Relaxed structures from a DFT study of Ru on Se's site in free-standing monolayer 2H-WSe2

They can include metastable forms and reference structures, such as a clean host or a free molecule. Learned potentials proposed many of the starting structures, and made any amorphous part.

A slab (RuSe71W36, charge -1, net moment 3 μB), relaxed in HSE06:
108
Lattice="19.7233 0 0 -9.8616 17.0809 0 0 0 19" pbc="T T F"
Se -0.016 1.889 7.7
Se 3.283 1.895 7.796
Se 6.569 1.901 7.843
Se 13.145 1.904 7.834
Se 16.426 1.903 7.783
Se 1.639 4.743 7.796
Se 4.923 4.74 7.843
Se -1.657 4.787 7.756
Se 14.785 4.753 7.83
Se -3.294 7.601 7.834
Se 0 7.615 7.814
Se 3.287 7.585 7.843
Se -4.931 10.438 7.848
Se -1.642 10.447 7.838
Se 1.649 10.444 7.841
Se -6.569 13.275 7.834
Se -3.279 13.282 7.838
Se 0.005 13.288 7.842
Se 3.29 13.284 7.841
Se 6.578 13.279 7.835
Se 9.865 13.275 7.83
Se -8.189 16.1 7.757
Se -4.91 16.12 7.814
Se -1.636 16.134 7.841
Se 1.644 16.135 7.841
Se 4.928 16.13 7.821
Se 8.217 16.12 7.782
Se 9.859 1.903 7.852
Se 8.211 4.744 7.859
Se 11.5 4.747 7.854
Se 6.57 7.586 7.859
Se 9.857 7.589 7.861
Se 13.145 7.594 7.852
Se 4.933 10.433 7.852
Se 8.217 10.432 7.854
Se 11.506 10.433 7.852
W 0.055 0.016 9.378
W 1.559 2.799 9.421
W -1.601 2.887 9.379
W 9.865 0.001 9.506
W 13.158 0.003 9.493
W 16.453 0.009 9.45
W 4.906 2.838 9.491
W 8.209 2.843 9.514
W 11.51 2.846 9.51
W 14.806 2.851 9.475
W -3.273 5.691 9.476
W -0.018 5.701 9.451
W 3.267 5.676 9.491
W 6.56 5.686 9.516
W 9.857 5.691 9.52
W 13.151 5.695 9.507
W -4.928 8.541 9.508
W -1.642 8.545 9.49
W 1.64 8.541 9.495
W 4.923 8.535 9.514
W 8.213 8.538 9.52
W 11.505 8.54 9.517
W -6.573 11.389 9.508
W -3.284 11.389 9.503
W 0.003 11.39 9.502
W 3.289 11.389 9.507
W 6.576 11.392 9.51
W 9.864 11.389 9.507
W -8.214 14.248 9.476
W -4.926 14.233 9.49
W -1.64 14.236 9.501
W 1.649 14.238 9.503
W 4.938 14.24 9.493
W 8.228 14.244 9.475
W -6.578 17.062 9.451
W -3.289 17.077 9.495
Se 3.195 1.869 11.112
Se 16.53 1.915 11.091
Se -1.596 4.697 11.129
Se 1.571 4.679 11.112
Se 14.816 4.738 11.146
Se -0.003 7.576 11.14
Se 9.867 13.308 11.146
Se -4.946 16.137 11.14
Se -8.237 16.197 11.129
Se 4.963 16.15 11.136
Se 8.279 16.204 11.092
Se 6.545 1.891 11.16
Se 9.862 1.896 11.17
Se 13.179 1.899 11.155
Se 4.898 4.726 11.162
Se 8.207 4.738 11.177
Se 11.512 4.741 11.173
Se -3.273 7.575 11.153
Se 3.266 7.569 11.16
Se 6.563 7.585 11.177
Se 9.86 7.59 11.179
Se 13.156 7.589 11.172
Se -4.926 10.441 11.167
Se -1.64 10.435 11.16
Se 1.644 10.435 11.162
Se 4.93 10.44 11.17
Se 8.219 10.446 11.173
Se 11.507 10.446 11.172
Se -6.581 13.306 11.153
Se -3.289 13.29 11.16
Se 0.004 13.288 11.162
Se 3.298 13.294 11.161
Se 6.591 13.31 11.155
Se -1.647 16.134 11.162
Se 1.657 16.137 11.161
Ru 0 1.899 11.3

A slab (RuSe71W36, charge -2), relaxed in r2SCAN+rVV10:
108
Lattice="19.7951 0 0 -9.8975 17.143 0 0 0 19" pbc="T T F"
Se 0 1.904 7.784
Se 3.317 1.909 7.834
Se 16.479 1.909 7.832
Se -1.661 4.778 7.83
Se 1.663 4.775 7.833
Se -8.239 16.172 7.829
Se 8.24 16.171 7.828
Se 6.608 1.902 7.872
Se 9.899 1.902 7.887
Se 13.189 1.902 7.871
Se 4.954 4.764 7.874
Se 8.251 4.76 7.888
Se 11.546 4.761 7.888
Se 14.843 4.765 7.873
Se -3.3 7.629 7.871
Se 0.001 7.627 7.863
Se 3.301 7.628 7.872
Se 6.599 7.621 7.888
Se 9.898 7.619 7.892
Se 13.198 7.622 7.888
Se -4.945 10.478 7.886
Se -1.647 10.48 7.881
Se 1.649 10.479 7.882
Se 4.947 10.477 7.887
Se 8.246 10.475 7.887
Se 11.55 10.475 7.887
Se -6.59 13.328 7.871
Se -3.295 13.334 7.881
Se 0.001 13.334 7.884
Se 3.296 13.333 7.881
Se 6.591 13.327 7.871
Se 9.898 13.328 7.872
Se -4.94 16.187 7.862
Se -1.647 16.189 7.882
Se 1.648 16.189 7.881
Se 4.941 16.186 7.862
W 0 0.018 9.488
W 6.598 -0.001 9.539
W 13.199 -0.001 9.539
W -1.627 2.848 9.495
W 1.625 2.843 9.5
W 4.956 2.852 9.524
W 8.245 2.852 9.549
W 11.552 2.852 9.549
W 14.842 2.852 9.524
W -3.296 5.723 9.523
W 0 5.724 9.519
W 3.299 5.722 9.524
W 6.599 5.714 9.546
W 13.198 5.714 9.546
W -4.942 8.572 9.548
W -1.647 8.572 9.539
W 1.649 8.572 9.54
W 4.943 8.571 9.549
W -6.595 11.434 9.548
W -3.294 11.431 9.548
W 0.001 11.43 9.547
W 3.296 11.431 9.548
W 6.596 11.434 9.548
W 9.898 11.429 9.545
W -8.24 14.284 9.522
W -4.947 14.288 9.539
W -1.648 14.286 9.547
W 1.65 14.286 9.547
W 4.949 14.287 9.539
W 8.241 14.284 9.522
W -6.589 17.137 9.518
W 0.001 17.139 9.548
W 6.591 17.137 9.517
W 9.899 5.713 9.554
W 8.248 8.572 9.554
W 11.549 8.572 9.553
Ru 0 1.904 11.088
Se 3.25 1.903 11.175
Se 6.584 1.902 11.206
Se 9.899 1.902 11.211
Se 13.213 1.903 11.206
Se 16.549 1.904 11.174
Se -1.624 4.72 11.176
Se 1.625 4.72 11.176
Se 4.936 4.754 11.195
Se 8.244 4.758 11.213
Se 11.553 4.758 11.213
Se 14.862 4.754 11.194
Se -3.289 7.608 11.206
Se 0.001 7.609 11.199
Se 3.291 7.608 11.207
Se 6.594 7.617 11.213
Se 9.899 7.619 11.216
Se 13.203 7.617 11.213
Se -4.945 10.479 11.211
Se -1.647 10.472 11.209
Se 1.649 10.472 11.209
Se 4.947 10.478 11.211
Se 8.248 10.482 11.212
Se 11.549 10.483 11.212
Se -6.604 13.348 11.205
Se -3.302 13.338 11.209
Se 0.001 13.334 11.212
Se 3.303 13.338 11.209
Se 6.605 13.348 11.205
Se 9.898 13.35 11.193
Se -8.273 16.235 11.173
Se -4.957 16.196 11.199
Se -1.654 16.192 11.209
Se 1.656 16.192 11.209
Se 4.959 16.196 11.198
Se 8.274 16.235 11.173

A slab (RuSe71W36, charge -2), relaxed in r2SCAN+rVV10:
108
Lattice="19.7951 0 0 -9.8975 17.143 0 0 0 19" pbc="T T F"
Se 1.666 4.926 7.694
Se 8.114 16.094 7.694
Se 0.05 1.876 7.797
Se 3.312 7.685 7.84
Se 6.548 13.289 7.839
Se 3.328 1.88 7.894
Se 6.605 1.902 7.933
Se 9.909 1.904 7.94
Se 13.22 1.907 7.918
Se 16.549 1.906 7.891
Se -1.624 4.715 7.891
Se 14.882 4.741 7.936
Se 4.967 4.752 7.886
Se 8.273 4.75 7.916
Se 11.577 4.75 7.934
Se -3.289 7.598 7.918
Se 6.614 7.619 7.879
Se 9.924 7.604 7.912
Se 13.222 7.599 7.934
Se -0.018 7.66 7.873
Se -4.943 10.466 7.94
Se -1.668 10.493 7.914
Se 1.626 10.506 7.877
Se 4.934 10.484 7.867
Se 8.256 10.462 7.879
Se 11.569 10.46 7.915
Se -6.593 13.329 7.933
Se -0.027 13.349 7.916
Se 3.262 13.339 7.878
Se 9.915 13.322 7.886
Se -8.212 16.177 7.894
Se -4.949 16.191 7.949
Se 1.626 16.198 7.914
Se 4.904 16.186 7.874
Se -3.317 13.346 7.95
Se -1.669 16.2 7.95
W 1.708 3.087 9.401
W 9.728 16.976 9.4
W -1.523 2.784 9.544
W 0.043 5.727 9.499
W 6.61 5.724 9.548
W 3.285 5.789 9.488
W 1.659 8.598 9.526
W 4.952 8.588 9.53
W 3.286 11.436 9.54
W 6.585 11.417 9.53
W 9.895 11.413 9.548
W 4.93 14.264 9.526
W 8.176 14.26 9.487
W 6.609 17.099 9.499
W 6.581 0.005 9.618
W 11.576 2.849 9.597
W 14.895 2.824 9.577
W 4.936 2.853 9.566
W 8.251 2.858 9.594
W -3.246 5.688 9.577
W 9.916 5.708 9.584
W 13.229 5.696 9.598
W -4.927 8.551 9.597
W -1.652 8.582 9.567
W 8.255 8.567 9.552
W 11.562 8.558 9.584
W -6.598 11.425 9.594
W -3.298 11.43 9.599
W -0.008 11.439 9.57
W -8.251 14.299 9.566
W -4.962 14.298 9.618
W -1.654 14.289 9.604
W 1.637 14.288 9.57
W -6.566 17.124 9.634
W -0.001 17.141 9.599
W 3.289 17.139 9.567
Ru 0.694 1.505 10.766
Se 16.634 1.849 11.197
Se 13.243 1.887 11.248
Se -1.532 4.671 11.197
Se 14.907 4.727 11.245
Se 1.667 4.829 11.18
Se 4.922 4.799 11.179
Se 8.242 4.776 11.237
Se -3.26 7.588 11.247
Se 0.02 7.615 11.188
Se 3.303 7.646 11.19
Se 6.593 7.628 11.206
Se 9.897 7.619 11.236
Se -1.64 10.473 11.246
Se 1.653 10.478 11.213
Se 4.942 10.48 11.198
Se 8.237 10.476 11.206
Se 11.532 10.474 11.237
Se 0.004 13.331 11.248
Se 3.299 13.33 11.213
Se 6.577 13.316 11.19
Se 9.852 13.338 11.179
Se 8.199 16.141 11.179
Se 1.658 16.184 11.246
Se 4.962 16.175 11.188
Se 6.579 1.933 11.26
Se 9.909 1.908 11.257
Se 3.246 1.951 11.272
Se 11.568 4.755 11.256
Se 13.213 7.604 11.256
Se -4.946 10.464 11.257
Se -6.633 13.336 11.26
Se -3.306 13.332 11.268
Se -8.316 16.213 11.271
Se -4.939 16.185 11.306
Se -1.652 16.197 11.268

A slab (RuSe71W36, charge -2, net moment 2 μB), relaxed in r2SCAN+rVV10:
108
Lattice="19.7951 0 0 -9.8975 17.143 0 0 0 19" pbc="T T F"
Se -1.67 4.897 7.736
Se -8.14 16.105 7.735
Se -0.049 1.876 7.831
Se 3.253 1.901 7.892
Se 6.577 1.904 7.92
Se 9.887 1.906 7.933
Se 13.192 1.91 7.928
Se 16.48 1.908 7.889
Se 1.623 4.724 7.892
Se 4.913 4.742 7.935
Se 8.218 4.75 7.93
Se 11.523 4.756 7.914
Se 14.825 4.768 7.882
Se 3.288 7.601 7.92
Se 6.574 7.599 7.93
Se 9.873 7.605 7.913
Se 13.181 7.623 7.884
Se -3.309 7.671 7.86
Se 0.013 7.654 7.88
Se -4.933 10.485 7.876
Se -1.627 10.503 7.885
Se 1.669 10.494 7.914
Se 4.945 10.467 7.933
Se 8.231 10.459 7.914
Se 11.543 10.461 7.884
Se -6.558 13.298 7.86
Se -3.265 13.34 7.885
Se 3.321 13.348 7.937
Se 6.6 13.327 7.928
Se 9.892 13.312 7.882
Se 0.03 13.351 7.918
Se -4.912 16.185 7.88
Se -1.625 16.199 7.914
Se 1.673 16.202 7.937
Se 8.242 16.175 7.889
Se 4.987 16.213 7.965
W -1.703 3.065 9.448
W -9.744 16.993 9.448
W -0.044 5.731 9.516
W -3.298 5.768 9.509
W -4.956 8.589 9.54
W -1.651 8.598 9.538
W -6.587 11.414 9.539
W -3.283 11.438 9.548
W -8.2 14.26 9.508
W -4.927 14.271 9.538
W -6.606 17.097 9.516
W 9.908 0.001 9.594
W 13.209 0.013 9.606
W 16.551 0.032 9.612
W 1.547 2.798 9.555
W 4.901 2.825 9.578
W 8.226 2.849 9.593
W 11.54 2.862 9.589
W 14.852 2.876 9.562
W 3.247 5.69 9.578
W 6.569 5.698 9.595
W 9.877 5.706 9.583
W 13.186 5.729 9.552
W 1.647 8.584 9.569
W 4.931 8.556 9.593
W 8.231 8.558 9.583
W 11.54 8.567 9.556
W 0.011 11.439 9.571
W 3.305 11.437 9.594
W 6.6 11.42 9.589
W 9.905 11.413 9.552
W -1.635 14.291 9.571
W 1.668 14.297 9.597
W 4.966 14.289 9.606
W 8.267 14.281 9.562
W -3.29 17.135 9.569
Ru -0.467 1.634 10.899
Se 3.184 1.851 11.211
Se 6.559 1.887 11.245
Se 16.556 1.982 11.249
Se 1.546 4.69 11.211
Se 4.894 4.73 11.243
Se -1.666 4.832 11.208
Se 11.549 4.776 11.236
Se 14.86 4.802 11.195
Se -3.303 7.644 11.197
Se -0.016 7.62 11.201
Se 3.264 7.594 11.245
Se 9.895 7.618 11.235
Se 13.198 7.63 11.214
Se -4.94 10.482 11.207
Se -1.648 10.482 11.22
Se 1.648 10.479 11.244
Se 8.261 10.471 11.236
Se 11.557 10.473 11.214
Se -6.579 13.317 11.197
Se -3.294 13.332 11.22
Se 0.006 13.337 11.243
Se 9.939 13.325 11.195
Se -8.196 16.142 11.207
Se -4.956 16.176 11.201
Se -1.649 16.188 11.244
Se 8.344 16.204 11.248
Se 9.89 1.908 11.254
Se 13.217 1.933 11.25
Se 8.227 4.754 11.254
Se 6.581 7.605 11.254
Se 4.948 10.468 11.254
Se 3.314 13.34 11.265
Se 6.633 13.337 11.25
Se 1.662 16.2 11.265
Se 4.988 16.213 11.259

A slab (RuSe71W36, charge -2, net moment 4 μB), relaxed in r2SCAN+rVV10:
108
Lattice="19.7951 0 0 -9.8975 17.143 0 0 0 19" pbc="T T F"
Se -0.012 1.897 7.747
Se 3.312 1.895 7.816
Se 16.47 1.894 7.811
Se -1.655 4.792 7.8
Se 1.648 4.778 7.816
Se -8.224 16.17 7.801
Se 8.226 16.172 7.811
Se 6.599 1.904 7.881
Se 9.893 1.906 7.891
Se 13.187 1.905 7.879
Se 4.945 4.759 7.878
Se 8.244 4.761 7.898
Se 11.542 4.762 7.897
Se 14.84 4.762 7.875
Se -3.307 7.622 7.88
Se -0.004 7.644 7.85
Se 3.299 7.619 7.881
Se 6.596 7.616 7.898
Se 9.893 7.616 7.906
Se 13.192 7.618 7.897
Se -4.954 10.473 7.892
Se -1.654 10.481 7.881
Se 1.651 10.481 7.882
Se 4.948 10.471 7.891
Se 8.246 10.471 7.897
Se 11.544 10.472 7.897
Se -6.599 13.325 7.88
Se -3.297 13.326 7.881
Se -0.002 13.332 7.888
Se 3.294 13.327 7.882
Se 6.594 13.324 7.879
Se 9.895 13.327 7.875
Se -4.929 16.174 7.85
Se -1.644 16.188 7.882
Se 1.642 16.188 7.882
Se 4.93 16.179 7.859
W 0.012 -0.001 9.42
W 1.609 2.833 9.437
W -1.644 2.868 9.42
W 9.897 -0.001 9.55
W 16.498 0 9.493
W 4.923 2.842 9.522
W 14.863 2.845 9.519
W -3.278 5.7 9.519
W -0.007 5.723 9.49
W 3.273 5.699 9.522
W -1.645 8.572 9.534
W 1.638 8.571 9.535
W -3.3 11.427 9.549
W -0.003 11.423 9.546
W -8.249 14.31 9.52
W -4.946 14.288 9.534
W -1.655 14.285 9.546
W 1.651 14.286 9.546
W 4.943 14.288 9.536
W 8.246 14.305 9.519
W -6.594 17.132 9.49
W -3.305 17.132 9.535
W 3.299 17.136 9.536
W 8.243 2.853 9.555
W 11.543 2.854 9.554
W 6.586 5.707 9.553
W 9.894 5.708 9.564
W 13.202 5.709 9.55
W 4.943 8.568 9.555
W 8.241 8.571 9.564
W 11.547 8.571 9.563
W 14.844 8.569 9.554
W 3.299 11.427 9.55
W 6.595 11.425 9.554
W 9.896 11.435 9.551
W 13.194 11.427 9.554
Se 3.208 1.882 11.149
Se 16.577 1.899 11.149
Se 1.585 4.693 11.149
Se 8.284 16.263 11.15
Se 6.568 1.897 11.198
Se 9.894 1.9 11.217
Se 13.22 1.9 11.198
Se -1.595 4.697 11.161
Se 4.912 4.74 11.191
Se 14.874 4.745 11.187
Se 8.234 4.755 11.22
Se 11.554 4.756 11.218
Se -3.284 7.597 11.197
Se -0.004 7.6 11.185
Se 3.277 7.596 11.198
Se 6.586 7.61 11.22
Se 9.894 7.616 11.225
Se 13.203 7.61 11.219
Se -4.949 10.476 11.215
Se -1.651 10.468 11.207
Se 1.647 10.468 11.207
Se 4.943 10.474 11.217
Se 8.247 10.484 11.219
Se 11.543 10.485 11.219
Se -3.307 13.335 11.207
Se -0.003 13.331 11.205
Se 3.303 13.336 11.208
Se -6.61 13.356 11.197
Se 6.606 13.355 11.198
Se 9.897 13.365 11.187
Se -4.967 16.195 11.185
Se -1.657 16.191 11.207
Se 1.654 16.192 11.208
Se 4.967 16.2 11.182
Se -8.277 16.27 11.161
Ru -0.001 1.903 11.253

A slab (RuSe71W36, charge -2), relaxed in HSE06:
108
Lattice="19.7233 0 0 -9.8616 17.0809 0 0 0 19" pbc="T T F"
Se -0.001 1.898 7.794
Se 3.306 1.903 7.831
Se 16.417 1.902 7.829
Se -1.657 4.761 7.827
Se 1.656 4.756 7.832
Se -8.212 16.114 7.829
Se 8.211 16.113 7.827
Se 6.583 1.895 7.87
Se 9.862 1.895 7.884
Se 13.141 1.895 7.87
Se 4.936 4.747 7.871
Se 8.22 4.743 7.885
Se 11.503 4.743 7.885
Se 14.787 4.747 7.871
Se -3.29 7.601 7.87
Se 0 7.599 7.861
Se 3.289 7.599 7.87
Se 6.574 7.593 7.886
Se 9.861 7.591 7.889
Se 13.149 7.594 7.885
Se -4.929 10.44 7.884
Se -1.643 10.441 7.878
Se 1.643 10.44 7.879
Se 4.929 10.439 7.884
Se 8.216 10.437 7.885
Se 11.507 10.437 7.885
Se -6.568 13.279 7.87
Se -3.284 13.284 7.879
Se 0 13.285 7.881
Se 3.285 13.284 7.879
Se 6.568 13.279 7.87
Se 9.862 13.279 7.87
Se -4.924 16.128 7.86
Se -1.641 16.129 7.879
Se 1.642 16.129 7.879
Se 4.924 16.127 7.86
W -0.001 0.017 9.486
W 6.575 -0.002 9.533
W 13.15 -0.002 9.533
W -1.63 2.842 9.484
W 1.623 2.832 9.495
W 4.938 2.843 9.519
W 8.216 2.842 9.543
W 11.508 2.842 9.543
W 14.788 2.842 9.518
W -3.286 5.701 9.518
W -0.003 5.702 9.511
W 3.287 5.7 9.519
W 6.574 5.693 9.541
W 9.862 5.692 9.547
W 13.149 5.694 9.54
W -4.926 8.541 9.542
W -1.642 8.541 9.533
W 1.642 8.54 9.533
W 4.925 8.54 9.543
W 8.216 8.541 9.548
W 11.507 8.541 9.547
W -6.571 11.392 9.543
W -3.284 11.389 9.542
W 0 11.387 9.541
W 3.284 11.389 9.542
W 6.572 11.391 9.543
W 9.862 11.387 9.54
W -8.212 14.232 9.518
W -4.93 14.235 9.533
W -1.643 14.233 9.541
W 1.644 14.233 9.541
W 4.93 14.235 9.533
W 8.212 14.232 9.518
W -6.566 17.076 9.511
W 0 17.077 9.542
W 6.568 17.076 9.51
Ru 0.004 1.898 11.1
Se 3.24 1.896 11.167
Se 6.56 1.895 11.196
Se 9.862 1.894 11.202
Se 13.164 1.896 11.196
Se 16.489 1.897 11.163
Se -1.619 4.702 11.165
Se 1.617 4.702 11.166
Se 4.918 4.737 11.186
Se 8.214 4.741 11.204
Se 11.51 4.741 11.203
Se 14.806 4.737 11.184
Se -3.278 7.58 11.195
Se -0.001 7.58 11.188
Se 3.278 7.579 11.197
Se 6.569 7.589 11.204
Se 9.862 7.591 11.206
Se 13.154 7.589 11.203
Se -4.928 10.44 11.202
Se -1.642 10.433 11.199
Se 1.642 10.433 11.2
Se 4.928 10.44 11.202
Se 8.217 10.444 11.204
Se 11.506 10.444 11.203
Se -6.58 13.299 11.196
Se -3.291 13.289 11.199
Se 0 13.285 11.201
Se 3.291 13.288 11.199
Se 6.581 13.299 11.195
Se 9.862 13.301 11.184
Se -4.94 16.137 11.189
Se -1.648 16.133 11.199
Se 1.649 16.132 11.199
Se 4.942 16.137 11.188
Se -8.243 16.176 11.164
Se 8.243 16.176 11.164

A slab (RuSe71W36, charge -2), relaxed in HSE06:
108
Lattice="19.7233 0 0 -9.8616 17.0809 0 0 0 19" pbc="T T F"
Se 1.658 4.914 7.698
Se 8.079 16.035 7.699
Se 0.053 1.867 7.814
Se 3.298 7.661 7.838
Se 6.52 13.241 7.838
Se 3.316 1.874 7.899
Se 6.58 1.895 7.933
Se 9.871 1.899 7.938
Se 13.17 1.902 7.918
Se 16.487 1.9 7.889
Se -1.62 4.699 7.889
Se 4.947 4.736 7.886
Se 8.241 4.734 7.914
Se 11.533 4.734 7.932
Se 14.825 4.726 7.934
Se -3.28 7.571 7.918
Se -0.021 7.635 7.871
Se 6.589 7.592 7.876
Se 9.886 7.577 7.911
Se 13.172 7.572 7.931
Se -4.927 10.429 7.938
Se 4.914 10.448 7.864
Se 8.224 10.425 7.876
Se 11.526 10.424 7.914
Se -1.664 10.457 7.912
Se 1.618 10.47 7.875
Se -6.569 13.282 7.932
Se -3.306 13.298 7.949
Se -0.03 13.302 7.915
Se 3.247 13.292 7.875
Se 9.877 13.275 7.886
Se -8.183 16.118 7.899
Se -4.932 16.132 7.949
Se -1.664 16.142 7.949
Se 1.617 16.141 7.912
Se 4.882 16.128 7.871
W 1.7 3.082 9.405
W 9.687 16.914 9.405
W -1.526 2.779 9.536
W 0.039 5.713 9.495
W 6.584 5.706 9.544
W 3.273 5.773 9.484
W 8.223 8.538 9.546
W 1.649 8.571 9.521
W 4.933 8.56 9.524
W 3.271 11.396 9.535
W 6.559 11.375 9.524
W 9.856 11.372 9.543
W 4.907 14.214 9.521
W 8.142 14.206 9.484
W 6.578 17.038 9.496
W 6.559 0.004 9.615
W 9.859 0 9.594
W 4.919 2.846 9.563
W 8.221 2.85 9.59
W 11.531 2.84 9.592
W 14.84 2.816 9.573
W -3.237 5.668 9.573
W 9.878 5.687 9.579
W 13.178 5.677 9.593
W -4.913 8.521 9.591
W 11.519 8.529 9.579
W -1.647 8.553 9.562
W -3.289 11.39 9.594
W -0.01 11.398 9.565
W 13.148 11.383 9.59
W -8.223 14.244 9.563
W -4.942 14.245 9.615
W -1.651 14.238 9.6
W 1.629 14.237 9.565
W -6.539 17.06 9.633
W 3.275 17.078 9.562
Ru 0.718 1.485 10.761
Se 16.57 1.842 11.189
Se 9.871 1.903 11.249
Se 13.193 1.881 11.239
Se -1.528 4.656 11.189
Se 11.524 4.739 11.248
Se 14.85 4.712 11.237
Se 1.66 4.822 11.174
Se 4.902 4.786 11.172
Se 8.21 4.761 11.229
Se -3.251 7.562 11.238
Se 0.018 7.591 11.181
Se 3.289 7.623 11.182
Se 6.567 7.603 11.198
Se 9.858 7.593 11.226
Se 13.163 7.578 11.248
Se -4.93 10.427 11.249
Se -1.636 10.436 11.237
Se 1.645 10.442 11.204
Se 4.922 10.444 11.19
Se 8.204 10.439 11.198
Se 11.487 10.437 11.229
Se 0.003 13.283 11.239
Se 3.284 13.282 11.205
Se 6.548 13.267 11.182
Se 9.812 13.289 11.172
Se 1.65 16.126 11.238
Se 4.94 16.117 11.181
Se 8.159 16.079 11.174
Se 6.555 1.927 11.252
Se 3.237 1.95 11.262
Se -6.609 13.287 11.252
Se -3.294 13.283 11.261
Se -8.29 16.149 11.261
Se -4.919 16.125 11.302
Se -1.646 16.139 11.261

A slab (RuSe71W36, charge -2, net moment 2 μB), relaxed in HSE06:
108
Lattice="19.7233 0 0 -9.8616 17.0809 0 0 0 19" pbc="T T F"
Se -1.668 4.88 7.746
Se -8.113 16.043 7.747
Se -0.066 1.859 7.868
Se 3.237 1.89 7.896
Se 6.551 1.897 7.918
Se 9.851 1.899 7.93
Se 13.144 1.903 7.923
Se 16.42 1.902 7.897
Se 1.612 4.705 7.896
Se 4.892 4.722 7.934
Se 8.187 4.733 7.928
Se 11.482 4.738 7.912
Se 14.772 4.752 7.885
Se -3.297 7.645 7.861
Se 0.011 7.627 7.881
Se 3.275 7.572 7.918
Se 6.549 7.571 7.928
Se 9.837 7.577 7.911
Se 13.134 7.595 7.884
Se -4.917 10.446 7.875
Se 4.926 10.428 7.93
Se 8.201 10.421 7.912
Se 11.501 10.423 7.884
Se -1.622 10.465 7.884
Se 1.662 10.455 7.912
Se -6.533 13.25 7.861
Se -3.253 13.29 7.884
Se 0.03 13.302 7.915
Se 3.309 13.3 7.933
Se 6.576 13.278 7.923
Se 9.858 13.263 7.885
Se -4.895 16.124 7.881
Se -1.62 16.139 7.911
Se 1.667 16.144 7.933
Se 8.213 16.114 7.896
Se 4.97 16.154 7.958
W -1.703 3.066 9.462
W -0.049 5.716 9.518
W 13.136 5.707 9.549
W -3.287 5.754 9.512
W -4.937 8.559 9.537
W -1.647 8.57 9.536
W -6.561 11.372 9.537
W -3.273 11.395 9.544
W 9.867 11.368 9.549
W -8.165 14.203 9.512
W -4.908 14.216 9.536
W -9.704 16.919 9.462
W -6.579 17.028 9.518
W 9.871 0.001 9.587
W 13.163 0.014 9.598
W 16.485 0.027 9.605
W 1.543 2.788 9.555
W 4.885 2.813 9.576
W 8.195 2.838 9.587
W 11.498 2.851 9.583
W 14.791 2.866 9.558
W 3.236 5.671 9.576
W 6.544 5.676 9.59
W 9.841 5.685 9.577
W 4.911 8.524 9.587
W 8.201 8.527 9.577
W 11.497 8.535 9.553
W 1.642 8.554 9.565
W 0.012 11.399 9.566
W 3.293 11.395 9.587
W 6.575 11.379 9.583
W -1.627 14.238 9.566
W 1.662 14.244 9.59
W 4.95 14.239 9.598
W 8.235 14.222 9.559
W -3.277 17.072 9.565
Ru -0.439 1.643 10.942
Se 3.176 1.84 11.207
Se 6.536 1.88 11.238
Se 9.853 1.901 11.244
Se 13.166 1.924 11.243
Se 16.49 1.977 11.233
Se 1.538 4.677 11.206
Se 4.876 4.713 11.236
Se 8.197 4.736 11.245
Se -1.664 4.826 11.215
Se 11.505 4.757 11.229
Se 14.803 4.785 11.19
Se -3.293 7.621 11.194
Se -0.017 7.598 11.196
Se 3.252 7.567 11.238
Se 6.556 7.577 11.245
Se 9.858 7.589 11.227
Se 13.15 7.602 11.207
Se -4.922 10.443 11.202
Se -1.641 10.446 11.212
Se 1.642 10.442 11.236
Se 4.929 10.429 11.244
Se 8.229 10.431 11.229
Se 11.515 10.433 11.207
Se -6.551 13.265 11.195
Se -3.279 13.283 11.212
Se 0.007 13.289 11.234
Se 6.606 13.286 11.243
Se 9.902 13.274 11.191
Se -8.158 16.074 11.214
Se -4.934 16.114 11.196
Se -1.641 16.128 11.235
Se 8.313 16.137 11.235
Se 3.303 13.291 11.254
Se 1.657 16.142 11.253
Se 4.968 16.154 11.251
